Relaxed structures from a DFT study of these cases:
- solid Bi(C7H14NS2)3 (C7H14NS2 has SMILES CCCCN(CC)C(=S)[S-]); molecular crystal, 2 formula units per primitive cell
- gaseous Bi(C7H14NS2)3 (C7H14NS2 has SMILES CCCCN(CC)C(=S)[S-]); 2 formula units per primitive cell

They can include metastable forms, forms that only their symmetry keeps from distorting, and reference structures, such as a clean host or a free molecule. Many lattices were held, and may come from another functional.

The crystal (Bi(C7H14NS2)3), relaxed in rev-vdW-DF2 with the lattice free:
{"group": "P-1", "cell": {"a": 10.384, "b": 10.483, "c": 14.231, "alpha": 99.66, "beta": 99.0, "gamma": 103.78}, "sites": [["Bi", "2i", 0.4287, 0.5137, 0.6454], ["C", "2i", 0.003, 0.2786, 0.1378], ["C", "2i", 0.0153, 0.346, 0.2439], ["C", "2i", 0.06, 0.6479, 0.3761], ["C", "2i", 0.0936, 0.8626, 0.8909], ["C", "2i", 0.0953, 0.9534, 0.6112], ["C", "2i", 0.0977, 0.3886, 0.9176], ["C", "2i", 0.1043, 0.2424, 0.8957], ["C", "2i", 0.1328, 0.4738, 0.2745], ["C", "2i", 0.1405, 0.7833, 0.3624], ["C", "2i", 0.2107, 0.5269, 0.4522], ["C", "2i", 0.2224, 0.0105, 0.6916], ["C", "2i", 0.2296, 0.2183, 0.9552], ["C", "2i", 0.2583, 0.0932, 0.233], ["C", "2i", 0.3314, 0.7453, 0.0539], ["C", "2i", 0.3648, 0.3157, 0.9542], ["C", "2i", 0.3686, 0.0943, 0.3181], ["C", "2i", 0.3709, 0.2028, 0.6472], ["C", "2i", 0.4269, 0.9866, 0.6266], ["C", "2i", 0.4585, 0.807, 0.0182], ["C", "2i", 0.4608, 0.0078, 0.2881], ["C", "2i", 0.494, 0.6472, 0.8826], ["H", "2i", 0.0052, 0.6044, 0.1098], ["H", "2i", 0.0064, 0.9153, 0.6421], ["H", "2i", 0.0137, 0.1762, 0.9114], ["H", "2i", 0.0257, 0.6575, 0.4456], ["H", "2i", 0.0307, 0.6578, 0.9101], ["H", "2i", 0.031, 0.395, 0.6824], ["H", "2i", 0.0335, 0.2774, 0.2925], ["H", "2i", 0.0574, 0.9285, 0.8463], ["H", "2i", 0.0761, 0.0321, 0.5731], ["H", "2i", 0.0765, 0.8533, 0.3624], ["H", "2i", 0.0803, 0.6304, 0.7457], ["H", "2i", 0.0997, 0.2108, 0.817], ["H", "2i", 0.1022, 0.9089, 0.968], ["H", "2i", 0.1047, 0.2744, 0.126], ["H", "2i", 0.1065, 0.8692, 0.5584], ["H", "2i", 0.1226, 0.5418, 0.224], ["H", "2i", 0.1239, 0.4315, 0.9966], ["H", "2i", 0.1681, 0.4527, 0.8829], ["H", "2i", 0.175, 0.7729, 0.2928], ["H", "2i", 0.1902, 0.9909, 0.2037], ["H", "2i", 0.196, 0.8605, 0.8797], ["H", "2i", 0.1965, 0.1601, 0.2558], ["H", "2i", 0.2071, 0.0863, 0.7492], ["H", "2i", 0.2193, 0.2274, 0.0318], ["H", "2i", 0.2293, 0.4486, 0.2721], ["H", "2i", 0.2307, 0.8271, 0.4214], ["H", "2i", 0.2341, 0.1144, 0.9294], ["H", "2i", 0.2484, 0.9304, 0.7257], ["H", "2i", 0.2558, 0.6742, 0.9933], ["H", "2i", 0.2868, 0.8252, 0.083], ["H", "2i", 0.303, 0.128, 0.1733], ["H", "2i", 0.3224, 0.0601, 0.3776], ["H", "2i", 0.3552, 0.6915, 0.1117], ["H", "2i", 0.3609, 0.8831, 0.5992], ["H", "2i", 0.3627, 0.4208, 0.9764], ["H", "2i", 0.3898, 0.3037, 0.8813], ["H", "2i", 0.401, 0.9021, 0.2597], ["H", "2i", 0.4309, 0.1988, 0.3496], ["H", "2i", 0.434, 0.8621, 0.9614], ["H", "2i", 0.4654, 0.1212, 0.9212], ["H", "2i", 0.471, 0.0195, 0.5663], ["H", "2i", 0.4933, 0.9566, 0.7712], ["N", "2i", 0.1396, 0.549, 0.3724], ["N", "2i", 0.3409, 0.0733, 0.6545], ["N", "2i", 0.4757, 0.2935, 0.022], ["S", "2i", 0.2143, 0.6171, 0.5661], ["S", "2i", 0.2631, 0.2995, 0.6799], ["S", "2i", 0.2975, 0.4038, 0.4425], ["S", "2i", 0.362, 0.6745, 0.8053], ["S", "2i", 0.4139, 0.4565, 0.1631], ["S", "2i", 0.4875, 0.7256, 0.393]]}

A free molecule (1 Bi, 21 C, 42 H, 3 N and 6 S atoms), relaxed in rev-vdW-DF2:
73
pbc="F F F"
H -0.422 -2.904 -6.439
H -0.959 -3.91 -5.069
H 0.122 -2.516 -4.784
H 4.215 -2.03 2.166
H 3.307 -1.261 3.493
H 3.369 -0.484 1.886
H 3.419 6.124 -3.516
H 2.589 6.845 -2.113
H 1.772 5.589 -3.088
H -6.753 -4.507 -1.58
H -6.083 -2.902 -1.196
H -4.998 -4.283 -1.452
H -2.958 -4.383 5.88
H -2.049 -5.187 4.581
H -3.296 -3.986 4.18
H 5.093 5.348 4.657
H 5.934 4.638 3.261
H 4.594 3.76 4.032
H -2.781 -2.302 -5.811
H -1.684 -0.935 -5.512
H 2.079 -2.41 0.894
H 2.007 -3.193 2.482
H 3.461 3.887 -2.361
H 4.309 5.117 -1.394
H -3.227 -3.186 -2.377
H -3.204 -3.822 -4.042
H 1.068 -2.019 4.301
H -0.22 -0.828 3.983
H 1.772 5.462 1.099
H 3.104 6.294 0.257
H -6.867 -3.095 -3.61
H -5.7 -4.39 -3.879
H -1.911 -2.18 5.28
H -0.666 -3.37 5.677
H 2.989 5.57 3.302
H 4.317 6.446 2.531
H -4.939 -2.121 -4.705
H -4.969 -1.516 -3.036
H -0.321 -3.81 3.212
H -1.569 -2.606 2.832
H 3.346 3.626 1.762
H 4.691 4.483 0.982
S -0.717 0.12 -3.424
S -2.496 -1.013 -1.299
S -1.17 0.216 1.838
S 1.028 -0.381 -0.104
S 0.558 3.249 0.723
S 1.249 2.69 -2.136
C -1.92 -1.017 -2.916
C 0.252 -0.623 1.444
C 1.503 3.577 -0.671
N -2.39 -1.918 -3.806
N 0.829 -1.491 2.301
N 2.469 4.522 -0.634
C -0.726 -2.88 -5.381
C 3.312 -1.45 2.408
C 2.739 5.911 -2.677
C -5.929 -3.811 -1.8
C -2.495 -4.23 4.895
C 4.949 4.761 3.739
C -1.931 -1.96 -5.2
C 2.062 -2.216 1.977
C 3.325 4.816 -1.789
C -3.391 -2.922 -3.431
C 0.242 -1.758 3.618
C 2.728 5.307 0.576
C -5.88 -3.471 -3.291
C -1.445 -3.12 4.934
C 3.958 5.433 2.79
C -4.822 -2.422 -3.649
C -0.797 -2.879 3.571
C 3.731 4.629 1.51
Bi -0.804 1.278 -0.881

A free molecule (1 Bi, 21 C, 42 H, 3 N and 6 S atoms), relaxed in rev-vdW-DF2:
73
pbc="F F F"
H -1.659 4.077 5.49
H -0.799 5.232 4.438
H 0.01 3.729 4.967
H -3.975 -1.305 -1.631
H -3.589 -2.795 -0.732
H -2.293 -1.895 -1.568
H 6.711 -0.421 -3.778
H 6.005 0.908 -2.815
H 6.185 1.08 -4.582
H -4.38 2.201 -0.781
H -2.753 2.12 -1.507
H -3.723 3.601 -1.659
H -3.848 1.177 5.01
H -2.238 0.463 5.282
H -3.701 -0.424 5.772
H 2.941 -6.6 -5.098
H 2.433 -5.092 -5.895
H 1.743 -5.54 -4.319
H -2.456 3.841 3.116
H -1.631 2.358 3.66
H -2.635 0.057 -0.003
H -3.916 -0.837 0.839
H 3.795 0.596 -3.957
H 4.473 -0.72 -4.945
H 0.112 5.072 1.038
H -1.454 5.349 1.836
H -3.509 -2.754 1.927
H -1.86 -3.332 2.279
H 4.794 -3.079 -2.279
H 5.462 -2.568 -3.85
H -2.611 2.454 0.984
H -3.574 3.937 0.852
H -4.374 -0.617 3.33
H -2.903 0.264 2.871
H 4.019 -5.283 -3.25
H 4.709 -4.836 -4.815
H -0.854 3.459 -0.512
H -1.776 4.971 -0.581
H -1.49 -1.535 3.903
H -2.949 -2.45 4.323
H 2.519 -3.276 -3.312
H 3.185 -2.821 -4.894
S 1.542 2.868 0.8
S 0.584 1.28 3.148
S 0.494 -2.106 1.979
S -0.174 -0.156 -0.185
S 3.155 -2.027 -0.633
S 3.189 0.831 -1.518
C 0.433 2.636 2.11
C -0.67 -1.326 1.023
C 3.578 -0.835 -1.792
N -0.575 3.52 2.282
N -1.991 -1.56 1.159
N 4.199 -1.186 -2.939
C -0.95 4.163 4.653
C -3.223 -1.79 -0.99
C 5.948 0.372 -3.773
C -3.461 2.777 -0.977
C -3.278 0.235 4.997
C 2.666 -5.55 -4.92
C -1.488 3.424 3.43
C -2.985 -0.952 0.265
C 4.548 -0.205 -3.974
C -0.841 4.597 1.314
C -2.498 -2.437 2.228
C 4.55 -2.58 -3.228
C -2.841 3.305 0.317
C -3.323 -0.43 3.621
C 3.785 -4.789 -4.209
C -1.556 4.093 0.054
C -2.529 -1.736 3.591
C 3.424 -3.329 -3.941
Bi 2.138 0.131 0.954
